Relaxed crystal structures

Gd2PbGe2 (P4/mbm), relaxed in r2SCAN:
{"group": "P4/mbm", "cell": {"a": 7.63, "c": 4.202}, "sites": [["Gd", "4g", 0.1791, 0.6791, 0], ["Pb", "2b", 0, 0, 0.5], ["Ge", "4h", 0.3836, 0.8836, 0.5]]}

Gd2SnGe2 (P4/mbm), relaxed in r2SCAN:
{"group": "P4/mbm", "cell": {"a": 7.472, "c": 4.248}, "sites": [["Gd", "4g", 0.1798, 0.6798, 0], ["Sn", "2b", 0, 0, 0.5], ["Ge", "4h", 0.3808, 0.8808, 0.5]]}

Gd2GaGe2 (P4/mbm), relaxed in r2SCAN:
{"group": "P4/mbm", "cell": {"a": 7.192, "c": 4.281}, "sites": [["Gd", "4g", 0.1795, 0.6795, 0], ["Ga", "2b", 0, 0, 0.5], ["Ge", "4h", 0.377, 0.877, 0.5]]}

Lu2GaGe2 (P4/mbm), relaxed in r2SCAN:
{"group": "P4/mbm", "cell": {"a": 7.026, "c": 4.094}, "sites": [["Lu", "4g", 0.1785, 0.6785, 0], ["Ga", "2b", 0, 0, 0.5], ["Ge", "4h", 0.3745, 0.8745, 0.5]]}

Hf2AlGe2 (P4/mbm), relaxed in PBE:
{"group": "P4/mbm", "cell": {"a": 6.912, "c": 3.803}, "sites": [["Hf", "4g", 0.1617, 0.6617, 0], ["Al", "2b", 0, 0, 0.5], ["Ge", "4h", 0.3585, 0.8585, 0.5]]}

Ce2AlGe2 (P4/mbm), relaxed in r2SCAN:
{"group": "P4/mbm", "cell": {"a": 7.179, "c": 4.517}, "sites": [["Ce", "4g", 0.1795, 0.6795, 0], ["Al", "2b", 0, 0, 0.5], ["Ge", "4h", 0.3751, 0.8751, 0.5]]}

Pt3Ge (P4/mbm), relaxed in r2SCAN:
{"group": "P4/mbm", "cell": {"a": 5.503, "c": 4.034}, "sites": [["Pt", "4g", 0.1913, 0.6913, 0], ["Pt", "2b", 0, 0, 0.5], ["Ge", "2c", 0, 0.5, 0.5]]}

Pt3Ge (P4/mbm), relaxed in PBE:
{"group": "P4/mbm", "cell": {"a": 5.547, "c": 4.066}, "sites": [["Pt", "4g", 0.1944, 0.6944, 0], ["Pt", "2b", 0, 0, 0.5], ["Ge", "2c", 0, 0.5, 0.5]]}

La2GaGe2 (P4/mbm), relaxed in r2SCAN:
{"group": "P4/mbm", "cell": {"a": 7.584, "c": 4.439}, "sites": [["La", "4g", 0.182, 0.682, 0], ["Ga", "2b", 0, 0, 0.5], ["Ge", "4h", 0.3831, 0.8831, 0.5]]}
